Relaxed structures from a DFT study of acetic acid adsorbed on amorphous Si2N2O with 1.7 NH2, 3.4 OH and 3.4 NH per nm²

They can include metastable forms and reference structures, such as a clean host or a free molecule. Learned potentials proposed many of the starting structures, and made any amorphous part.

A slab (C2H28N38O20Si35), relaxed in r2SCAN+rVV10 with the first 43 atoms held:
123
Lattice="10.922 0 0 0.0679 10.7905 0 0 0 33" pbc="T T F"
H 0.708 9.594 5
H 10.115 7.177 5.79
N 0.896 10.101 5.853
H 7.609 5.787 5.981
H 4.85 7.588 6.139
H 3.106 3.447 6.18
H 0.412 4.178 6.151
H 6.426 8.573 6.28
H 3.903 5.499 6.486
H 7.761 3.693 6.649
O 9.733 1.228 6.785
H 4.053 0.94 6.923
N 7.094 8.241 6.956
Si 10.594 10.637 6.956
N 2.712 3.195 7.079
Si 4.576 6.609 7.206
Si 7.427 6.565 7.23
Si 10.137 7.73 7.165
N 9.49 9.339 7.226
N 7.232 0.273 7.261
Si 1.631 9.395 7.302
H 3.095 9.39 7.338
N 7.762 3.068 7.436
Si 1.142 3.917 7.402
H 6.286 0.528 7.525
Si 8.35 1.5 7.583
N 0.922 7.84 7.628
Si 3.59 1.934 7.909
Si 7.85 9.495 7.861
N 6.018 6.035 8.082
N 8.939 6.819 8.06
N 0.775 10.541 8.269
N 3.588 7.161 8.469
O 0.424 2.97 8.571
N 1.164 5.246 8.554
Si 1.85 6.815 8.665
O 4.874 2.335 8.835
O 2.588 1.441 9.069
Si 8.107 3.356 9.133
N 8.503 1.684 9.304
N 9.365 4.446 9.44
Si 9.002 6.091 9.548
Si 0.161 4.258 9.594
Si 1.458 0.441 9.609
N 7.65 9.659 9.611
Si 6.164 5.465 9.729
N 6.686 3.828 9.953
Si 3.832 7.168 10.186
Si 7.763 0.538 10.254
Si 5.566 2.566 10.289
O 10.335 6.609 10.291
N 2.103 7.256 10.347
O 2.453 10.034 10.27
N 7.523 6.311 10.389
O 4.795 5.885 10.497
N 0.434 1.042 10.886
N 6.261 1.106 10.967
O 4.399 8.357 11.149
Si 1.798 8.781 11.062
N 0.131 9.11 11.065
O 4.593 3.357 11.296
N 0.415 4.02 11.324
Si 7.958 9.214 11.32
N 8.796 10.732 11.534
Si 10.424 7.642 11.551
Si 10.464 10.616 11.679
Si 0.831 2.42 11.873
Si 8.006 6.422 12.031
N 8.826 7.923 11.973
N 2.452 2.228 12.335
N 6.629 9.338 12.415
Si 5.927 0.185 12.457
Si 3.685 3.367 12.606
Si 3.975 8.983 12.64
Si 10.734 5.076 12.719
N 0.362 6.745 12.703
N 2.306 8.68 12.713
N 8.973 5.167 12.767
N 4.315 10.677 12.783
O 3.191 4.818 13.105
O 10.898 2.143 13.264
N 6.867 6.484 13.285
O 10.721 10.462 13.303
Si 3.238 1.13 13.431
O 6.608 1.009 13.699
Si 6.458 8.115 13.716
O 6.753 3.733 13.764
Si 1.369 7.673 13.779
N 4.374 2.417 13.89
Si 7.664 5.067 13.98
N 4.752 8.2 13.966
N 0.617 4.566 14.144
Si 0.325 0.869 14.23
H 4.28 7.329 14.225
Si 6.041 2.389 14.361
N 2.007 0.667 14.523
Si 2.249 5.008 14.461
H 0.32 3.703 14.57
H 10.754 9.06 14.553
N 2.365 6.678 14.764
O 0.512 8.476 14.911
O 7.29 8.486 15.057
H 2.277 10.695 15.166
H 4.284 8.996 15.321
H 3.398 3.406 15.418
H 9.532 0.895 15.65
N 8.026 5.216 15.619
H 6.874 9.161 15.627
O 10.492 0.964 15.658
O 2.825 4.137 15.706
H 2.275 6.938 15.741
H 8.498 6.046 15.946
N 6.414 2.326 16.015
O 3.793 9.474 16.09
H 8.276 4.397 16.152
H 6.306 1.446 16.506
H 6.218 3.12 16.606
O 5.823 10.258 16.628
C 4.61 10.239 16.792
H 3.354 1.141 17.23
C 3.829 0.32 17.776
H 3.101 10.557 18.273
H 4.529 0.729 18.499

A slab (C2H28N38O20Si35), relaxed in r2SCAN+rVV10 with the first 43 atoms held:
123
Lattice="10.922 0 0 0.0679 10.7905 0 0 0 33" pbc="T T F"
H 0.708 9.594 5
H 10.115 7.177 5.79
N 0.896 10.101 5.853
H 7.609 5.787 5.981
H 4.85 7.588 6.139
H 3.106 3.447 6.18
H 0.412 4.178 6.151
H 6.426 8.573 6.28
H 3.903 5.499 6.486
H 7.761 3.693 6.649
O 9.733 1.228 6.785
H 4.053 0.94 6.923
N 7.094 8.241 6.956
Si 10.594 10.637 6.956
N 2.712 3.195 7.079
Si 4.576 6.609 7.206
Si 7.427 6.565 7.23
Si 10.137 7.73 7.165
N 9.49 9.339 7.226
N 7.232 0.273 7.261
Si 1.631 9.395 7.302
H 3.095 9.39 7.338
N 7.762 3.068 7.436
Si 1.142 3.917 7.402
H 6.286 0.528 7.525
Si 8.35 1.5 7.583
N 0.922 7.84 7.628
Si 3.59 1.934 7.909
Si 7.85 9.495 7.861
N 6.018 6.035 8.082
N 8.939 6.819 8.06
N 0.775 10.541 8.269
N 3.588 7.161 8.469
O 0.424 2.97 8.571
N 1.164 5.246 8.554
Si 1.85 6.815 8.665
O 4.874 2.335 8.835
O 2.588 1.441 9.069
Si 8.107 3.356 9.133
N 8.503 1.684 9.304
N 9.365 4.446 9.44
Si 9.002 6.091 9.548
Si 0.161 4.258 9.594
Si 1.455 0.442 9.61
N 7.658 9.657 9.612
Si 6.163 5.468 9.73
N 6.688 3.83 9.952
Si 3.831 7.176 10.186
Si 7.77 0.537 10.257
Si 5.569 2.568 10.288
O 10.335 6.615 10.289
N 2.099 7.258 10.346
O 2.445 10.034 10.27
N 7.524 6.311 10.392
O 4.797 5.895 10.499
N 0.431 1.039 10.894
N 6.268 1.109 10.966
O 4.385 8.377 11.133
Si 1.8 8.781 11.068
N 0.131 9.113 11.099
O 4.6 3.372 11.29
N 0.423 4.022 11.32
Si 7.963 9.204 11.317
N 8.795 10.725 11.541
Si 10.424 7.637 11.558
Si 10.463 10.621 11.704
Si 0.838 2.421 11.866
Si 8.009 6.408 12.036
N 8.826 7.912 11.982
N 2.461 2.234 12.308
Si 5.923 0.173 12.442
N 6.629 9.323 12.407
Si 3.687 3.378 12.595
Si 3.976 8.977 12.649
Si 10.746 5.065 12.714
N 0.367 6.734 12.704
N 2.305 8.676 12.717
N 4.312 10.68 12.741
N 8.986 5.151 12.756
O 3.183 4.822 13.107
O 10.912 2.162 13.261
N 6.874 6.441 13.295
O 10.701 10.496 13.344
Si 3.252 1.13 13.394
O 6.607 0.98 13.701
Si 6.421 8.075 13.673
O 6.743 3.708 13.781
Si 1.376 7.665 13.775
N 4.373 2.419 13.87
N 4.759 8.192 13.933
Si 7.696 5.017 13.97
N 0.616 4.566 14.152
Si 0.336 0.912 14.254
Si 6.023 2.358 14.357
H 4.225 7.445 14.373
H 10.858 9.163 14.431
N 2.028 0.683 14.491
Si 2.249 5.005 14.466
H 0.299 3.72 14.598
N 2.348 6.675 14.787
O 0.494 8.5 14.876
O 7.322 8.47 14.992
H 7.558 9.399 15.151
H 2.302 10.782 15.202
H 3.332 3.361 15.438
N 8.155 5.085 15.59
O 10.585 1.065 15.699
O 2.831 4.145 15.717
H 2.216 6.912 15.763
H 8.941 5.639 15.893
H 9.777 0.572 15.953
N 6.327 2.247 16.027
H 8.038 4.25 16.146
H 8.146 7.966 16.33
H 6.567 1.354 16.429
O 8.762 10.166 16.479
H 5.861 2.842 16.694
O 8.832 8.007 17.055
C 9.275 9.246 17.117
H 0.414 9.137 17.408
C 10.463 9.42 18.001
H 10.566 10.459 18.302
H 10.406 8.757 18.861

A slab (C2H28N38O20Si35), relaxed in r2SCAN+rVV10 with the first 43 atoms held:
123
Lattice="10.922 0 0 0.0679 10.7905 0 0 0 33" pbc="T T F"
H 0.708 9.594 5
H 10.115 7.177 5.79
N 0.896 10.101 5.853
H 7.609 5.787 5.981
H 4.85 7.588 6.139
H 3.106 3.447 6.18
H 0.412 4.178 6.151
H 6.426 8.573 6.28
H 3.903 5.499 6.486
H 7.761 3.693 6.649
O 9.733 1.228 6.785
H 4.053 0.94 6.923
N 7.094 8.241 6.956
Si 10.594 10.637 6.956
N 2.712 3.195 7.079
Si 4.576 6.609 7.206
Si 7.427 6.565 7.23
Si 10.137 7.73 7.165
N 9.49 9.339 7.226
N 7.232 0.273 7.261
Si 1.631 9.395 7.302
H 3.095 9.39 7.338
N 7.762 3.068 7.436
Si 1.142 3.917 7.402
H 6.286 0.528 7.525
Si 8.35 1.5 7.583
N 0.922 7.84 7.628
Si 3.59 1.934 7.909
Si 7.85 9.495 7.861
N 6.018 6.035 8.082
N 8.939 6.819 8.06
N 0.775 10.541 8.269
N 3.588 7.161 8.469
O 0.424 2.97 8.571
N 1.164 5.246 8.554
Si 1.85 6.815 8.665
O 4.874 2.335 8.835
O 2.588 1.441 9.069
Si 8.107 3.356 9.133
N 8.503 1.684 9.304
N 9.365 4.446 9.44
Si 9.002 6.091 9.548
Si 0.161 4.258 9.594
Si 1.453 0.443 9.61
N 7.655 9.66 9.617
Si 6.162 5.467 9.728
N 6.689 3.83 9.953
Si 3.832 7.177 10.186
Si 7.771 0.538 10.261
Si 5.57 2.567 10.287
O 10.334 6.615 10.29
N 2.1 7.26 10.345
O 2.443 10.037 10.272
N 7.524 6.31 10.385
O 4.796 5.894 10.496
N 0.422 1.039 10.891
N 6.276 1.117 10.983
O 4.392 8.374 11.135
Si 1.799 8.783 11.069
N 0.13 9.114 11.098
O 4.592 3.382 11.274
N 0.413 4.025 11.322
Si 7.957 9.208 11.331
N 8.793 10.728 11.548
Si 10.421 7.639 11.56
Si 10.46 10.619 11.706
Si 0.822 2.423 11.861
Si 8.002 6.411 12.027
N 8.822 7.912 11.981
N 2.45 2.24 12.288
N 6.636 9.325 12.436
Si 5.933 0.171 12.459
Si 3.663 3.394 12.566
Si 3.982 8.98 12.648
Si 10.741 5.076 12.719
N 0.367 6.74 12.704
N 2.308 8.68 12.715
N 4.316 10.686 12.721
N 8.982 5.16 12.765
O 3.171 4.837 13.088
O 10.914 2.159 13.268
N 6.848 6.442 13.265
O 10.703 10.499 13.343
Si 3.253 1.132 13.358
O 6.581 0.991 13.737
Si 6.42 8.075 13.721
N 4.366 2.437 13.832
O 6.853 3.676 13.804
Si 1.374 7.676 13.776
N 4.753 8.217 13.949
Si 7.685 5.072 13.978
Si 0.363 0.902 14.248
N 0.616 4.569 14.152
Si 6.003 2.394 14.317
H 4.21 7.488 14.41
N 2.053 0.663 14.463
H 0.346 3.684 14.55
Si 2.249 5.019 14.458
H 10.833 9.148 14.459
N 2.348 6.684 14.786
O 0.497 8.501 14.882
O 7.295 8.338 15.068
H 2.329 10.731 15.142
H 3.349 3.374 15.407
N 8.01 5.298 15.627
O 10.698 1.039 15.729
O 2.842 4.149 15.696
H 6.932 8.98 15.706
H 2.203 6.919 15.762
H 8.211 6.257 15.886
H 9.762 1.079 15.991
N 6.195 2.397 16.049
H 8.626 4.661 16.111
H 6.176 3.332 16.446
H 7.47 1.625 16.517
H 5.536 1.809 16.551
H 9.448 9.236 16.584
O 8.272 1.049 16.865
O 6.743 10.283 16.93
C 7.913 10.599 17.084
C 8.993 9.648 17.489
H 8.563 8.827 18.056
H 9.776 10.153 18.052

A slab (C2H28N38O20Si35), relaxed in r2SCAN+rVV10 with the first 43 atoms held:
123
Lattice="10.922 0 0 0.0679 10.7905 0 0 0 33" pbc="T T F"
H 0.708 9.594 5
H 10.115 7.177 5.79
N 0.896 10.101 5.853
H 7.609 5.787 5.981
H 4.85 7.588 6.139
H 3.106 3.447 6.18
H 0.412 4.178 6.151
H 6.426 8.573 6.28
H 3.903 5.499 6.486
H 7.761 3.693 6.649
O 9.733 1.228 6.785
H 4.053 0.94 6.923
N 7.094 8.241 6.956
Si 10.594 10.637 6.956
N 2.712 3.195 7.079
Si 4.576 6.609 7.206
Si 7.427 6.565 7.23
Si 10.137 7.73 7.165
N 9.49 9.339 7.226
N 7.232 0.273 7.261
Si 1.631 9.395 7.302
H 3.095 9.39 7.338
N 7.762 3.068 7.436
Si 1.142 3.917 7.402
H 6.286 0.528 7.525
Si 8.35 1.5 7.583
N 0.922 7.84 7.628
Si 3.59 1.934 7.909
Si 7.85 9.495 7.861
N 6.018 6.035 8.082
N 8.939 6.819 8.06
N 0.775 10.541 8.269
N 3.588 7.161 8.469
O 0.424 2.97 8.571
N 1.164 5.246 8.554
Si 1.85 6.815 8.665
O 4.874 2.335 8.835
O 2.588 1.441 9.069
Si 8.107 3.356 9.133
N 8.503 1.684 9.304
N 9.365 4.446 9.44
Si 9.002 6.091 9.548
Si 0.161 4.258 9.594
Si 1.454 0.444 9.609
N 7.656 9.658 9.615
Si 6.164 5.469 9.731
N 6.688 3.83 9.952
Si 3.832 7.179 10.185
Si 7.768 0.537 10.259
Si 5.569 2.568 10.288
O 10.335 6.615 10.288
N 2.1 7.259 10.345
O 2.444 10.037 10.269
N 7.525 6.311 10.393
O 4.799 5.898 10.5
N 0.428 1.041 10.891
N 6.27 1.111 10.973
O 4.389 8.383 11.127
Si 1.799 8.783 11.064
N 0.13 9.114 11.093
O 4.596 3.378 11.282
N 0.421 4.024 11.319
Si 7.962 9.207 11.325
N 8.794 10.728 11.543
Si 10.425 7.638 11.556
Si 10.462 10.622 11.699
Si 0.836 2.424 11.864
Si 8.011 6.41 12.037
N 8.828 7.914 11.983
N 2.459 2.237 12.301
N 6.636 9.326 12.427
Si 5.928 0.176 12.454
Si 3.683 3.384 12.587
Si 3.976 8.981 12.642
Si 10.746 5.067 12.716
N 0.369 6.736 12.701
N 2.305 8.679 12.712
N 4.314 10.683 12.738
N 8.987 5.153 12.761
O 3.181 4.828 13.101
O 10.912 2.163 13.26
N 6.877 6.446 13.295
O 10.704 10.497 13.338
Si 3.254 1.135 13.385
O 6.602 0.988 13.714
Si 6.413 8.077 13.685
O 6.755 3.709 13.784
Si 1.379 7.667 13.771
N 4.372 2.425 13.857
N 4.749 8.19 13.925
Si 7.696 5.024 13.975
N 0.622 4.565 14.148
Si 0.344 0.912 14.244
Si 6.019 2.37 14.356
H 4.21 7.45 14.371
H 10.869 9.17 14.416
N 2.034 0.687 14.486
Si 2.252 5.008 14.464
H 0.292 3.736 14.614
N 2.349 6.678 14.786
O 0.502 8.51 14.867
O 7.262 8.517 15.027
H 2.307 10.774 15.185
H 3.339 3.365 15.434
N 8.117 5.115 15.6
H 7.642 7.824 15.599
O 10.586 1.048 15.693
O 2.84 4.149 15.713
H 2.203 6.913 15.761
H 8.151 9.598 15.786
H 9.789 0.535 15.904
N 6.311 2.285 16.034
H 8.799 5.76 15.971
H 8.018 4.287 16.169
O 8.833 9.963 16.427
H 6.346 1.377 16.472
H 5.891 2.962 16.653
O 8.959 7.795 16.99
C 9.37 8.933 17.104
H 0.465 9.432 17.334
C 10.508 9.34 17.976
H 10.329 10.311 18.433
H 10.691 8.576 18.726
